Relaxed structures from a DFT study of these cases:
- methoxo(methyl)bis(methylcyclopentadienyl)hafnium adsorbed on amorphous MoO3 with 4.1 OH per nm² (a model of molybdenum's native oxide)
- the reaction O-H* + Hf(MeCp)2Me(OMe) → O-Hf(MeCp)2Me* + MeOH (Hf(MeCp)2Me(OMe) = methoxo(methyl)bis(methylcyclopentadienyl)hafnium) on amorphous MoO3 with 4.1 OH per nm² (a model of molybdenum's native oxide)
- the reaction O-H* + Hf(MeCp)2Me(OMe) → O-Hf(MeCp)2(OMe)* + CH4 (Hf(MeCp)2Me(OMe) = methoxo(methyl)bis(methylcyclopentadienyl)hafnium) on amorphous MoO3 with 4.1 OH per nm² (a model of molybdenum's native oxide)
- the reaction Hf(MeCp)2Me(OMe) → Hf(MeCp)2(OMe)* + Me* (Hf(MeCp)2Me(OMe) = methoxo(methyl)bis(methylcyclopentadienyl)hafnium) on amorphous MoO3 with 4.1 OH per nm² (a model of molybdenum's native oxide)

They can include metastable forms and reference structures, such as a clean host or a free molecule. Learned potentials proposed many of the starting structures, and made any amorphous part.

A slab (C13H22HfMo24O76), relaxed in r2SCAN+rVV10 with the first 43 atoms held:
136
Lattice="13 0 0 -6.5 11.2583 0 0 0 35" pbc="T T F"
O -2.151 4.494 6
O -0.95 9.185 7.228
O 8.567 1.091 7.396
Mo -2.117 4.834 7.626
O -1.539 6.527 7.747
O 6.435 5.624 7.984
O 9.152 5.327 8.115
O -0.499 4.087 8.322
O 10.257 3.019 8.429
O 5.813 8.746 8.506
O 2.169 2.164 8.592
O 3.189 4.625 8.637
Mo -1.074 8.255 8.609
O 0.763 7.199 8.722
Mo 8.963 1.84 8.828
O 2.924 8.847 8.979
O 7.749 3.328 9.081
Mo 7.602 5.463 9.164
O -2.623 8.65 9.317
O 4.824 2.537 9.488
Mo 2.947 3.269 9.6
O 0.022 9.267 9.84
O 9.829 0.616 9.915
O -0.38 1.605 9.936
O 7.693 7.056 9.885
Mo 1.635 8.255 9.87
Mo -0.291 3.282 9.985
O -5.095 9.765 10.029
O 7.378 1.193 10.089
Mo 6.277 8.704 10.109
O -2.503 11.09 10.23
Mo 6.331 2.698 10.397
O 1.331 3.843 10.587
O 6.424 4.612 10.554
O -1.199 6.78 10.633
O 5.244 7.024 10.683
O 5.21 9.742 10.908
Mo -3.538 9.984 10.949
O 9.081 5.018 10.977
O -1.529 3.874 11.064
O 2.178 7.141 11.236
O 3.85 4.557 11.278
O 2.118 9.838 11.312
O 3.017 2.066 11.459
Mo 9.032 0.25 11.632
O 9.099 2.452 11.724
Mo 4.914 5.755 11.887
O -2.687 8.607 12.007
O 6.001 2.436 12.055
Mo 9.671 4.051 12.29
Mo -1.489 7.25 12.254
O -4.111 10.89 12.34
O 7.164 8.244 12.389
O 10.34 0.185 12.663
O 0.182 7.758 12.74
O 7.579 0.508 12.895
O -2.143 5.785 12.966
Mo 2.778 1.692 13.14
O 0.847 1.968 13.097
O 6.085 5.081 13.072
O 3.908 6.673 13.087
Mo 1.976 7.07 13.184
O 4.547 0.798 13.482
O 11.13 3.148 13.53
O 8.605 4.396 13.627
O 1.456 5.588 13.804
O 3.258 3.112 13.901
Mo 6.254 1.133 13.976
Mo 7.154 8.335 14.124
Mo -0.515 2.296 14.291
O 2.201 8.211 14.45
O -1.696 8.059 14.529
O 6.561 2.746 14.653
O 5.805 9.328 14.705
O -4.316 8.981 14.756
Mo 6.676 4.741 14.92
O 7.043 6.707 14.852
O 2.31 0.698 14.976
O 11.955 0.774 14.957
H 2.937 9.446 15.015
O 6.358 0.093 15.331
O 3.408 10.24 15.414
O 0.117 3.251 15.569
H -1.615 10.665 15.745
O 5.273 4.843 15.8
H 1.685 5.858 15.935
O -3.446 6.586 16.003
Mo -2.579 8.144 15.996
O -2.388 10.199 16.146
H -0.717 4.517 16.178
O 8.001 4.506 16.298
Mo 4.976 10.406 16.313
O -1.241 5.278 16.54
Mo -4.265 10.978 16.455
O 10.323 3.055 16.576
H 1.207 8.419 16.637
O -6.029 10.688 16.635
Mo 9.764 4.677 16.8
C 1.717 6.27 16.933
H 10.808 1.434 17.106
C 1.482 7.619 17.305
O -1.428 7.78 17.296
O -4.03 9.051 17.336
H 1.915 3.514 17.363
H -4.872 8.592 17.439
O 4.967 9.094 17.358
O 11.003 0.526 17.45
O 2.601 0.773 17.713
H 3.501 3.996 17.938
C 2.429 4.088 18.135
C 2.035 5.524 18.101
Hf -0.35 6.193 18.231
O 9.718 4.995 18.465
H -0.28 2.538 18.683
C 1.593 7.703 18.705
H -0.855 9.988 18.673
H 2.22 3.634 19.104
O -0.52 4.522 19.138
H -2.513 9.652 19.11
C 1.927 6.412 19.199
H 1.47 8.595 19.299
H 11.155 2.977 19.407
C -0.769 3.178 19.425
C -1.521 9.816 19.529
H -2.39 6.982 19.716
H -1.511 10.729 20.127
H 2.083 6.147 20.235
C -1.464 7.297 20.19
C -1.053 8.66 20.314
H -0.373 2.92 20.413
C -0.838 6.588 21.245
C -0.101 8.728 21.399
H -1.011 5.55 21.485
H 0.422 9.627 21.692
C 0.03 7.483 21.953
H 0.678 7.204 22.771

A slab (C13H22HfMo24O76), relaxed in r2SCAN+rVV10 with the first 43 atoms held:
136
Lattice="13 0 0 -6.5 11.2583 0 0 0 35" pbc="T T F"
O -2.15 4.494 6
O -0.95 9.185 7.229
O 8.567 1.091 7.396
Mo -2.117 4.834 7.626
O -1.539 6.527 7.747
O 6.435 5.624 7.984
O 9.152 5.327 8.115
O -0.499 4.086 8.322
O 10.257 3.019 8.43
O 5.812 8.746 8.506
O 2.169 2.164 8.592
O 3.189 4.625 8.637
Mo -1.074 8.255 8.609
O 0.763 7.199 8.722
Mo 8.962 1.84 8.828
O 2.924 8.847 8.979
O 7.749 3.328 9.081
Mo 7.602 5.463 9.164
O -2.623 8.65 9.317
O 4.824 2.537 9.488
Mo 2.947 3.269 9.6
O 0.022 9.267 9.84
O 9.829 0.616 9.915
O -0.38 1.605 9.937
O 7.693 7.056 9.885
Mo 1.635 8.255 9.87
Mo -0.29 3.282 9.985
O -5.095 9.765 10.029
O 7.378 1.193 10.089
Mo 6.277 8.704 10.109
O -2.503 11.09 10.23
Mo 6.331 2.698 10.397
O 1.331 3.843 10.587
O 6.424 4.612 10.554
O -1.199 6.78 10.633
O 5.244 7.024 10.683
O 5.21 9.742 10.908
Mo -3.538 9.984 10.949
O 9.081 5.018 10.977
O -1.529 3.874 11.064
O 2.178 7.141 11.236
O 3.85 4.557 11.278
O 2.118 9.838 11.312
O 3.039 2.06 11.476
Mo 9.038 0.249 11.628
O 9.091 2.451 11.704
Mo 4.904 5.762 11.894
O -2.717 8.581 11.977
O 5.967 2.429 12.051
Mo 9.668 4.042 12.282
Mo -1.502 7.236 12.251
O -4.088 10.891 12.353
O 7.138 8.299 12.459
O 10.329 0.188 12.685
O 7.56 0.525 12.822
O 0.16 7.762 12.751
O -2.123 5.753 12.959
O 0.864 2.022 13.102
O 6.078 5.11 13.084
O 3.903 6.701 13.088
Mo 2.789 1.696 13.156
Mo 1.992 7.164 13.204
O 11.109 3.096 13.5
O 4.536 0.757 13.619
O 8.596 4.4 13.607
O 3.29 3.111 13.911
Mo 6.298 1.158 13.975
O 1.493 5.752 13.98
Mo 7.11 8.367 14.194
Mo -0.509 2.329 14.297
O -1.848 8.035 14.413
O 2.234 8.412 14.363
O 6.614 2.769 14.647
O 5.743 9.326 14.797
Mo 6.721 4.759 14.926
O 7.055 6.723 14.881
O -4.38 9.014 14.875
O 2.208 0.72 14.975
O 12.034 0.806 15.02
H 2.938 9.633 14.993
H -2.145 10.693 15.022
O 6.573 0.124 15.279
O 0.067 3.366 15.533
O 3.4 10.377 15.486
O 5.324 4.823 15.82
O -2.405 10.311 15.883
Mo -2.496 8.232 15.983
O 8.077 4.573 16.276
H 1.572 4.839 16.263
O -3.3 6.68 16.311
H 2.317 7.407 16.406
Mo 4.973 10.475 16.39
O 10.38 3.096 16.539
H -0.678 4.611 16.478
Mo -4.281 10.996 16.453
O -6.023 10.639 16.735
Mo 9.78 4.664 16.964
O -1.192 5.278 16.991
O -1.073 8.041 17.043
H 10.856 1.531 17.135
C 1.741 5.395 17.172
C 2.144 6.749 17.245
H 1.198 10.26 17.274
O -3.771 9.174 17.418
O 11.035 0.626 17.502
O 4.867 9.188 17.464
H -0.476 10.649 17.625
O 2.642 0.796 17.686
H -4.537 8.658 17.697
C 0.526 10.659 18.047
H 0.549 3.048 18.147
H 7.354 0.43 18.209
Hf -0.139 6.616 18.241
C 1.615 4.881 18.492
O 9.518 4.668 18.624
C 2.263 7.088 18.61
H 2.122 2.849 18.889
C 1.237 3.488 18.871
H 2.571 8.045 19
C 0.634 9.861 19.274
C 1.938 5.941 19.379
H -1.292 8.78 19.417
O -1.13 6.006 19.737
C -0.263 8.868 19.743
H 0.776 3.454 19.859
H 2.585 10.6 20.107
C 1.722 9.962 20.235
H -1.716 4.207 20.528
H 1.927 5.881 20.458
C -1.457 5.22 20.846
C 0.226 8.437 20.996
C 1.468 9.105 21.269
H -2.322 5.647 21.361
H -0.613 5.173 21.543
H -0.267 7.735 21.654
H 2.092 8.932 22.134

A slab (C14H26HfMo24O76), relaxed in r2SCAN+rVV10 with the first 43 atoms held:
141
Lattice="13 0 0 -6.5 11.2583 0 0 0 35" pbc="T T F"
O -2.15 4.494 6
O -0.95 9.185 7.229
O 8.567 1.091 7.396
Mo -2.117 4.834 7.626
O -1.539 6.527 7.747
O 6.435 5.624 7.984
O 9.152 5.327 8.115
O -0.499 4.086 8.322
O 10.257 3.019 8.43
O 5.812 8.746 8.506
O 2.169 2.164 8.592
O 3.189 4.625 8.637
Mo -1.074 8.255 8.609
O 0.763 7.199 8.722
Mo 8.962 1.84 8.828
O 2.924 8.847 8.979
O 7.749 3.328 9.081
Mo 7.602 5.463 9.164
O -2.623 8.65 9.317
O 4.824 2.537 9.488
Mo 2.947 3.269 9.6
O 0.022 9.267 9.84
O 9.829 0.616 9.915
O -0.38 1.605 9.937
O 7.693 7.056 9.885
Mo 1.635 8.255 9.87
Mo -0.29 3.282 9.985
O -5.095 9.765 10.029
O 7.378 1.193 10.089
Mo 6.277 8.704 10.109
O -2.503 11.09 10.23
Mo 6.331 2.698 10.397
O 1.331 3.843 10.587
O 6.424 4.612 10.554
O -1.199 6.78 10.633
O 5.244 7.024 10.683
O 5.21 9.742 10.908
Mo -3.538 9.984 10.949
O 9.081 5.018 10.977
O -1.529 3.874 11.064
O 2.178 7.141 11.236
O 3.85 4.557 11.278
O 2.118 9.838 11.312
O 3.042 2.047 11.435
Mo 9.02 0.252 11.621
O 9.061 2.44 11.673
Mo 4.915 5.758 11.896
O -2.692 8.603 11.986
O 5.961 2.434 12.051
Mo 9.663 4.018 12.266
Mo -1.508 7.234 12.255
O 7.129 8.309 12.421
O -4.085 10.896 12.35
O 10.313 0.203 12.676
O 7.529 0.512 12.838
O 0.142 7.737 12.786
O 0.834 2.003 12.98
O -2.164 5.758 12.962
Mo 2.736 1.701 13.113
O 6.102 5.155 13.11
O 3.913 6.697 13.078
Mo 1.982 7.096 13.208
O 11.087 3.079 13.467
O 4.536 0.74 13.619
O 8.574 4.375 13.574
O 3.282 3.101 13.864
O 1.5 5.631 13.877
Mo 6.273 1.164 13.979
Mo -0.526 2.264 14.229
Mo 7.074 8.391 14.156
O 2.206 8.264 14.447
O -1.955 8 14.485
O 6.547 2.832 14.619
O 5.671 9.287 14.722
O -4.509 9.164 14.844
O 2.115 0.782 14.891
H -2.522 5.392 14.891
O 7.197 6.723 14.882
H -2.267 10.801 14.934
O 11.929 0.767 14.982
Mo 6.804 4.728 14.959
H 2.851 9.534 15.059
O 6.567 0.212 15.33
O 0.096 3.243 15.449
O 3.31 10.346 15.436
O -2.289 4.851 15.661
O 5.39 4.924 15.836
O -2.483 10.446 15.824
H 8.534 6.863 16.026
Mo -2.512 8.445 16.055
O 8.057 4.574 16.174
Mo 4.871 10.482 16.35
H 1.779 6.141 16.383
Mo -4.391 11.145 16.435
O -3.631 6.952 16.54
O -6.117 10.759 16.698
H 1.342 7.798 16.857
O -1.214 8.172 17.076
C 1.761 6.853 17.213
Mo 9.916 4.686 17.333
O 4.902 9.103 17.304
H 10.549 1.424 17.456
H 2.789 7.028 17.547
O -3.823 9.436 17.456
O 10.886 0.499 17.569
O 2.493 1.034 17.592
O 9.879 3.005 17.617
H 2.821 4.161 17.574
H 0.375 3.077 17.658
H -4.552 8.913 17.805
H 7.433 5.496 18.314
O 0.981 6.353 18.26
O -1.802 5.275 18.397
C 2.964 4.027 18.646
C 0.497 3.247 18.718
C 8.436 5.424 18.726
H 0.282 9.178 18.741
H 3.65 3.188 18.78
H 3.443 4.923 19.044
H 8.772 6.389 19.102
C 1.672 3.736 19.329
H 8.453 4.69 19.537
H -2.064 8.026 19.529
H -1.485 2.662 19.56
Hf -0.095 5.524 19.58
H 1.753 8.723 19.607
C -0.484 3.035 19.724
C 0.704 8.995 19.728
C -1.405 7.584 20.262
H 0.665 9.932 20.29
C -0.053 7.933 20.449
C 1.388 3.892 20.713
C 0.066 3.42 20.956
C -1.745 6.555 21.189
H -2.713 6.085 21.288
H 2.085 4.242 21.461
C 0.463 7.074 21.456
H 1.476 7.09 21.831
H -0.428 3.371 21.913
C -0.597 6.26 21.941
H -0.52 5.534 22.734

A slab (C14H26HfMo24O76), relaxed in r2SCAN+rVV10 with the first 43 atoms held:
141
Lattice="13 0 0 -6.5 11.2583 0 0 0 35" pbc="T T F"
O -2.15 4.494 6
O -0.95 9.185 7.228
O 8.567 1.091 7.396
Mo -2.117 4.834 7.626
O -1.539 6.527 7.747
O 6.435 5.624 7.984
O 9.152 5.327 8.115
O -0.499 4.086 8.322
O 10.257 3.019 8.43
O 5.812 8.746 8.506
O 2.169 2.164 8.592
O 3.189 4.625 8.637
Mo -1.074 8.255 8.609
O 0.763 7.199 8.722
Mo 8.962 1.84 8.828
O 2.924 8.847 8.979
O 7.749 3.328 9.081
Mo 7.602 5.463 9.164
O -2.623 8.65 9.317
O 4.824 2.537 9.488
Mo 2.947 3.269 9.6
O 0.022 9.267 9.84
O 9.829 0.616 9.915
O -0.38 1.605 9.936
O 7.693 7.056 9.885
Mo 1.635 8.255 9.87
Mo -0.29 3.282 9.985
O -5.095 9.765 10.029
O 7.378 1.193 10.089
Mo 6.277 8.704 10.109
O -2.503 11.09 10.23
Mo 6.331 2.698 10.397
O 1.331 3.843 10.587
O 6.424 4.612 10.554
O -1.199 6.78 10.633
O 5.244 7.024 10.683
O 5.21 9.742 10.908
Mo -3.538 9.984 10.949
O 9.081 5.018 10.977
O -1.529 3.874 11.064
O 2.178 7.141 11.236
O 3.85 4.557 11.278
O 2.118 9.838 11.312
O 3.033 2.081 11.471
Mo 9.028 0.256 11.627
O 9.077 2.456 11.671
Mo 4.904 5.762 11.905
O -2.72 8.608 11.971
O 6 2.414 12.053
Mo 9.689 4.028 12.254
Mo -1.511 7.241 12.26
O 7.177 8.264 12.342
O -4.105 10.932 12.359
O 10.364 0.231 12.626
O 0.151 7.773 12.741
O 7.597 0.54 12.914
O 0.7 1.879 12.875
O -2.145 5.756 12.935
Mo 2.672 1.552 13.073
O 3.876 6.674 13.083
O 6.012 5.111 13.203
Mo 1.948 7.11 13.216
O 11.048 3.107 13.506
O 8.542 4.401 13.549
O 4.433 1.114 13.653
O 1.423 5.66 13.893
Mo 6.262 1.183 13.981
O 2.808 3.153 13.991
Mo 7.123 8.352 14.081
Mo -0.543 2.216 14.167
O -1.864 8.036 14.436
O 2.176 8.265 14.463
O 6.601 2.832 14.613
O 5.67 9.181 14.627
O -4.48 9.182 14.74
O 7.294 6.698 14.838
O 2.038 0.696 14.9
O 11.995 0.694 14.917
Mo 6.99 4.704 14.864
H 2.788 9.629 14.921
O 3.281 10.463 15.179
O 0.236 3.209 15.311
C 3.266 3.52 15.269
H 3.292 4.608 15.33
O 6.286 0.204 15.384
H 4.269 3.117 15.426
H -0.581 4.727 15.664
H -1.632 10.863 15.809
H 8.705 6.756 15.911
H 2.59 3.126 16.03
O -1.305 5.327 15.951
Mo -2.39 8.372 16.049
O -2.474 10.359 15.958
O 8.491 4.449 16.081
Mo 4.797 10.416 16.192
O 5.952 4.811 16.281
O -3.445 6.795 16.401
Mo -4.46 10.96 16.387
O 10.695 2.823 16.582
O 6.828 10.517 16.635
Mo 10.219 4.483 16.735
H 7.252 2.273 16.978
O -1.06 8.145 17.03
H 10.869 1.419 17.136
O 4.554 9.013 17.077
H 6.334 7.418 17.213
H 4.628 1.752 17.345
H 2.598 6.277 17.324
O -3.905 9.19 17.348
O 10.923 0.442 17.422
O 2.368 0.817 17.601
H 1.665 4.797 17.634
H -4.614 8.61 17.655
C 6.699 2.4 17.896
C 2.473 5.431 18.009
C 5.319 2.124 18.086
O 3.656 4.685 18.118
C 6.307 6.988 18.204
Hf 5.568 4.613 18.354
O 10.158 4.791 18.402
H 8.351 6.096 18.479
H 4.225 7.423 18.829
C 7.356 6.28 18.852
H 2.174 5.823 18.987
C 7.224 2.882 19.108
C 5.182 6.981 19.052
H 8.241 3.204 19.279
C 4.983 2.408 19.431
H 2.847 2.574 19.453
C 3.657 2.223 20.089
C 6.16 2.902 20.052
C 6.867 5.859 20.106
C 5.511 6.264 20.231
H 3.478 1.164 20.286
H 7.431 5.31 20.844
H 3.618 2.756 21.041
H 6.235 3.188 21.09
H 3.597 5.805 21.099
C 4.617 6.044 21.408
H 4.981 5.233 22.039
H 4.567 6.945 22.024

A slab (C14H26HfMo24O76), relaxed in r2SCAN+rVV10 with the first 43 atoms held:
141
Lattice="13 0 0 -6.5 11.2583 0 0 0 35" pbc="T T F"
O -2.15 4.494 6
O -0.95 9.185 7.228
O 8.567 1.091 7.396
Mo -2.117 4.834 7.626
O -1.539 6.527 7.747
O 6.435 5.624 7.984
O 9.152 5.327 8.115
O -0.499 4.086 8.322
O 10.257 3.019 8.43
O 5.812 8.746 8.506
O 2.169 2.164 8.592
O 3.189 4.625 8.637
Mo -1.074 8.255 8.609
O 0.763 7.199 8.722
Mo 8.962 1.84 8.828
O 2.924 8.847 8.979
O 7.749 3.328 9.081
Mo 7.602 5.463 9.164
O -2.623 8.65 9.317
O 4.824 2.537 9.488
Mo 2.947 3.269 9.6
O 0.022 9.267 9.84
O 9.829 0.616 9.915
O -0.38 1.605 9.936
O 7.693 7.056 9.885
Mo 1.635 8.255 9.87
Mo -0.29 3.282 9.985
O -5.095 9.765 10.029
O 7.378 1.193 10.089
Mo 6.277 8.704 10.109
O -2.503 11.09 10.23
Mo 6.331 2.698 10.397
O 1.331 3.843 10.587
O 6.424 4.612 10.554
O -1.199 6.78 10.633
O 5.244 7.024 10.683
O 5.21 9.742 10.908
Mo -3.538 9.984 10.949
O 9.081 5.018 10.977
O -1.529 3.874 11.064
O 2.178 7.141 11.236
O 3.85 4.557 11.278
O 2.118 9.838 11.312
O 3.035 2.053 11.43
Mo 9.008 0.254 11.622
O 9.075 2.461 11.682
Mo 4.905 5.761 11.903
O -2.72 8.603 11.985
O 6.011 2.46 12.06
Mo 9.689 4.031 12.256
Mo -1.511 7.245 12.258
O 7.19 8.254 12.338
O -4.122 10.928 12.349
O 10.33 0.231 12.637
O 0.156 7.775 12.741
O 7.541 0.508 12.87
O 0.679 1.929 12.869
O -2.154 5.763 12.937
Mo 2.653 1.557 13.04
O 3.883 6.68 13.071
O 6.007 5.107 13.21
Mo 1.946 7.124 13.218
O 11.034 3.13 13.524
O 8.537 4.422 13.541
O 4.509 1.036 13.6
O 1.448 5.678 13.92
Mo 6.26 1.194 13.981
O 2.834 3.127 14.016
Mo 7.141 8.366 14.074
Mo -0.541 2.246 14.17
O 2.2 8.289 14.45
O -1.834 8.031 14.455
O 5.689 9.195 14.602
O 6.691 2.79 14.652
O -4.464 9.199 14.721
O 2.075 0.69 14.886
O 12.009 0.712 14.914
Mo 7.004 4.747 14.872
O 7.322 6.713 14.86
H 2.813 9.656 14.926
O 3.305 10.489 15.185
O 0.236 3.223 15.332
C 3.296 3.468 15.297
O 6.347 0.177 15.357
H 3.349 4.555 15.369
H 4.289 3.044 15.471
H -0.565 4.72 15.703
H -1.589 10.847 15.767
H 8.735 6.774 15.928
O -1.284 5.329 15.987
O -2.431 10.358 15.968
H 2.604 3.09 16.051
O 8.495 4.479 16.086
Mo -2.349 8.375 16.068
Mo 4.827 10.445 16.191
O 5.927 4.805 16.257
O -3.416 6.801 16.419
Mo -4.428 10.965 16.371
O 10.686 2.838 16.602
O 6.853 10.527 16.616
Mo 10.227 4.498 16.753
H 7.26 2.267 16.977
O -1.019 8.14 17.048
O 4.592 9.026 17.055
H 10.881 1.424 17.16
H 6.324 7.398 17.186
H 2.57 6.226 17.319
O -3.881 9.193 17.338
O 10.95 0.451 17.442
H 4.645 1.717 17.359
O 2.397 0.822 17.586
H 1.657 4.734 17.625
H -4.589 8.611 17.641
C 6.711 2.395 17.897
C 2.453 5.381 18.006
C 5.334 2.103 18.094
O 3.645 4.651 18.124
C 6.29 6.972 18.178
Hf 5.557 4.596 18.346
O 10.159 4.804 18.419
H 8.335 6.091 18.475
C 7.336 6.273 18.839
H 4.202 7.407 18.784
H 2.141 5.77 18.981
C 5.159 6.969 19.018
C 7.234 2.889 19.105
H 8.248 3.221 19.272
C 4.999 2.392 19.438
H 2.862 2.54 19.466
C 3.677 2.196 20.1
C 6.172 2.903 20.051
C 6.84 5.862 20.093
C 5.482 6.264 20.206
H 3.507 1.135 20.297
H 7.401 5.322 20.841
H 3.636 2.728 21.052
H 6.247 3.195 21.089
H 3.562 5.821 21.068
C 4.582 6.051 21.38
H 4.938 5.238 22.013
H 4.538 6.954 21.995

A slab (C14H26HfMo24O76), relaxed in r2SCAN+rVV10 with the first 43 atoms held:
141
Lattice="13 0 0 -6.5 11.2583 0 0 0 35" pbc="T T F"
O -2.15 4.494 6
O -0.95 9.185 7.228
O 8.567 1.091 7.396
Mo -2.117 4.834 7.626
O -1.539 6.527 7.747
O 6.435 5.624 7.984
O 9.152 5.327 8.115
O -0.499 4.086 8.322
O 10.257 3.019 8.43
O 5.812 8.746 8.506
O 2.169 2.164 8.592
O 3.189 4.625 8.637
Mo -1.074 8.255 8.609
O 0.763 7.199 8.722
Mo 8.962 1.84 8.828
O 2.924 8.847 8.979
O 7.749 3.328 9.081
Mo 7.602 5.463 9.164
O -2.623 8.65 9.317
O 4.824 2.537 9.488
Mo 2.947 3.269 9.6
O 0.022 9.267 9.84
O 9.829 0.616 9.915
O -0.38 1.605 9.936
O 7.693 7.056 9.885
Mo 1.635 8.255 9.87
Mo -0.29 3.282 9.985
O -5.095 9.765 10.029
O 7.378 1.193 10.089
Mo 6.277 8.704 10.109
O -2.503 11.09 10.23
Mo 6.331 2.698 10.397
O 1.331 3.843 10.587
O 6.424 4.612 10.554
O -1.199 6.78 10.633
O 5.244 7.024 10.683
O 5.21 9.742 10.908
Mo -3.538 9.984 10.949
O 9.081 5.018 10.977
O -1.529 3.874 11.064
O 2.178 7.141 11.236
O 3.85 4.557 11.278
O 2.118 9.838 11.312
O 3.067 2.05 11.443
Mo 9.017 0.251 11.621
O 9.076 2.466 11.692
Mo 4.91 5.758 11.9
O -2.728 8.601 11.976
O 5.978 2.441 12.053
Mo 9.689 4.036 12.261
Mo -1.509 7.253 12.255
O 7.163 8.269 12.355
O -4.119 10.93 12.356
O 10.343 0.228 12.633
O 7.549 0.515 12.842
O 0.157 7.761 12.752
O 0.709 1.961 12.868
O -2.159 5.784 12.949
Mo 2.68 1.548 13.047
O 3.894 6.686 13.069
O 6.009 5.099 13.207
Mo 1.96 7.126 13.219
O 11.049 3.147 13.52
O 8.541 4.435 13.547
O 4.513 0.903 13.698
O 1.474 5.682 13.938
Mo 6.304 1.181 14.006
O 2.917 3.107 14.035
Mo 7.083 8.384 14.09
Mo -0.522 2.269 14.165
O -1.853 8.157 14.428
O 2.204 8.307 14.435
O 6.71 2.799 14.641
O 5.631 9.224 14.605
O -4.524 9.204 14.762
O 1.987 0.724 14.881
O 11.985 0.753 14.921
Mo 6.997 4.757 14.873
O 7.259 6.731 14.869
H 2.769 9.702 14.906
H -2.288 10.91 14.993
O 3.254 10.538 15.165
O 6.533 0.187 15.345
O 0.221 3.26 15.337
C 3.312 3.42 15.345
H 3.423 4.502 15.424
H 4.266 2.939 15.583
H -0.591 4.783 15.672
H 8.711 6.864 15.913
O -2.537 10.51 15.853
H 2.552 3.08 16.05
O -1.301 5.401 15.958
Mo -2.4 8.501 16.027
O 8.5 4.565 16.09
Mo 4.763 10.485 16.19
O 5.915 4.765 16.256
O -3.44 6.925 16.401
Mo -4.521 11.041 16.396
O 6.78 10.54 16.638
O 10.67 2.924 16.687
Mo 10.224 4.589 16.77
H 7.391 2.287 16.953
O -1.084 8.296 17.031
H 6.223 7.355 17.147
O 4.512 9.072 17.055
H 10.834 1.473 17.179
H 1.924 5.092 17.273
O 10.881 0.494 17.436
H 4.838 1.547 17.397
O -3.842 9.352 17.383
O 2.261 0.937 17.588
H -4.505 8.77 17.773
C 6.852 2.393 17.882
C 5.504 2.007 18.112
C 6.185 6.937 18.14
O 3.648 4.459 18.187
Hf 5.559 4.524 18.345
C 2.331 4.922 18.274
O -2.84 4.966 18.422
H 8.261 6.154 18.489
H 4.068 7.286 18.692
H 1.701 4.179 18.775
H 2.275 5.867 18.826
C 7.248 6.299 18.833
C 5.037 6.895 18.957
C 7.365 2.939 19.073
H 8.357 3.343 19.217
H 3.043 2.149 19.491
C 5.179 2.29 19.458
C 6.324 2.891 20.042
C 6.744 5.883 20.084
C 3.892 2.002 20.155
C 5.367 6.225 20.163
H 3.869 0.96 20.484
H 7.314 5.386 20.853
H 3.771 2.633 21.037
H 3.452 5.723 21.006
H 6.4 3.197 21.075
C 4.459 5.991 21.327
H 4.378 6.896 21.935
H 4.836 5.196 21.971
